Relaxed structures: In0.75Ga0.25As/In0.5Ga0.5As0.5625Sb0.4375 on In0.5Al0.5As(001)

Each layer is strained to the substrate's lattice, and an alloy is one quasirandom cell.

Bulk In0.5Ga0.5As0.5625Sb0.4375, strained in its (001) plane (9 As, 8 Ga, 8 In and 7 Sb atoms), relaxed in r2SCAN+rVV10:
32
Lattice="8.3099 0 0 0 8.3099 0 0 0 12.48" pbc="T T T"
In 4.16 4.189 0.588
In 8.278 4.069 0.702
Ga 4.125 8.296 0.709
In 0.042 0.021 0.849
As 6.088 0.026 2.167
As 6.18 4.091 2.247
As 2.235 8.262 2.292
Sb 2.105 4.241 2.434
In 6.186 6.247 3.726
In 6.092 2.021 3.862
Ga 2.148 6.409 3.865
In 2.206 1.949 3.979
Sb 0.071 6.425 5.408
Sb 8.272 1.948 5.563
Sb 4.105 6.258 5.559
As 4.182 2.004 5.667
Ga 4.115 4.051 6.981
In 0.042 4.237 7.054
Ga 4.153 0.051 7.16
Ga 0.008 8.285 7.253
As 6.202 8.263 8.548
As 2.112 0.023 8.627
Sb 6.106 4.24 8.629
Sb 2.204 4.116 8.739
Ga 2.203 6.359 10.104
Ga 6.076 6.389 10.093
Ga 2.114 1.936 10.209
In 6.226 1.969 10.211
Sb 8.286 6.264 11.501
As 0.117 1.989 11.63
As 4.148 6.397 11.613
As 4.062 1.934 11.709

A superlattice of the two layers (37 As, 15 Ga, 33 In and 11 Sb atoms), relaxed in r2SCAN:
96
Lattice="8.3099 0 0 0 8.3099 0 0 0 36.9768" pbc="T T T"
In 4.177 0.044 0.766
Ga 4.146 4.108 0.758
In 0.031 4.199 0.821
In 8.298 8.278 0.91
As 6.117 4.172 2.225
As 2.214 4.158 2.273
As 2.133 8.296 2.369
As 6.185 8.3 2.39
In 2.148 2.095 3.873
In 6.172 2.124 3.854
In 2.175 6.206 3.916
In 6.149 6.191 3.884
As 8.308 2.091 5.315
As 8.299 6.219 5.34
As 4.167 2.083 5.53
As 4.186 6.226 5.599
Ga 4.176 0.028 6.916
In 8.281 0.016 6.88
Ga 4.174 4.127 6.911
In 8.286 4.14 6.883
As 2.174 0 8.309
As 2.169 4.151 8.28
As 6.127 0.096 8.404
As 6.136 4.06 8.372
Ga 6.167 2.1 9.845
In 2.142 6.209 9.85
In 6.175 6.214 9.849
In 2.125 2.096 9.852
As 8.202 2.096 11.217
As 0.002 6.216 11.318
As 4.246 2.17 11.384
As 4.159 6.127 11.484
In 8.288 0.029 12.801
In 4.166 0.018 12.871
Ga 4.18 4.125 12.881
In 8.282 4.126 12.865
As 2.178 4.124 14.303
As 2.051 0.012 14.366
As 6.249 0.006 14.393
As 6.127 4.14 14.367
In 2.108 2.08 15.924
In 2.098 6.213 15.889
In 6.208 6.237 15.923
In 6.192 2.063 15.954
As 0.006 2.074 17.447
As 0.002 6.204 17.441
As 4.147 6.33 17.509
As 4.135 1.974 17.554
In 8.254 4.133 19.008
In 4.179 4.166 18.968
In 0.024 8.297 19.007
Ga 4.141 8.29 18.979
As 6.114 0.009 20.407
As 2.204 8.265 20.493
As 6.2 4.113 20.583
Sb 2.079 4.228 20.725
In 6.185 6.274 22.011
In 6.117 1.999 22.106
Ga 2.143 6.424 22.083
In 2.182 1.919 22.217
Sb 0.084 6.439 23.645
Sb 8.274 1.948 23.815
Sb 4.082 6.265 23.789
As 4.179 1.999 23.871
Ga 4.109 4.046 25.186
In 0.047 4.248 25.275
Ga 4.148 0.058 25.362
Ga 0.01 8.285 25.479
As 6.197 8.265 26.732
As 2.116 0.028 26.816
Sb 6.103 4.242 26.828
Sb 2.208 4.12 26.949
Ga 2.208 6.376 28.288
Ga 6.074 6.401 28.27
Ga 2.116 1.926 28.388
In 6.22 1.959 28.39
Sb 8.287 6.292 29.665
As 0.116 1.965 29.787
As 4.151 6.422 29.781
As 4.059 1.916 29.876
In 4.16 4.193 31.165
In 8.279 4.066 31.279
Ga 4.123 8.298 31.38
In 0.047 0.027 31.52
As 6.09 0.042 32.831
As 6.182 4.09 32.789
Sb 2.105 4.243 32.98
As 2.239 8.26 32.971
In 6.208 6.201 34.294
In 6.085 2.091 34.461
Ga 2.14 6.347 34.475
In 2.226 2.011 34.583
Sb 0.059 6.287 35.994
Sb 8.277 2.044 36.117
Sb 4.135 6.149 36.107
As 4.193 2.166 36.263
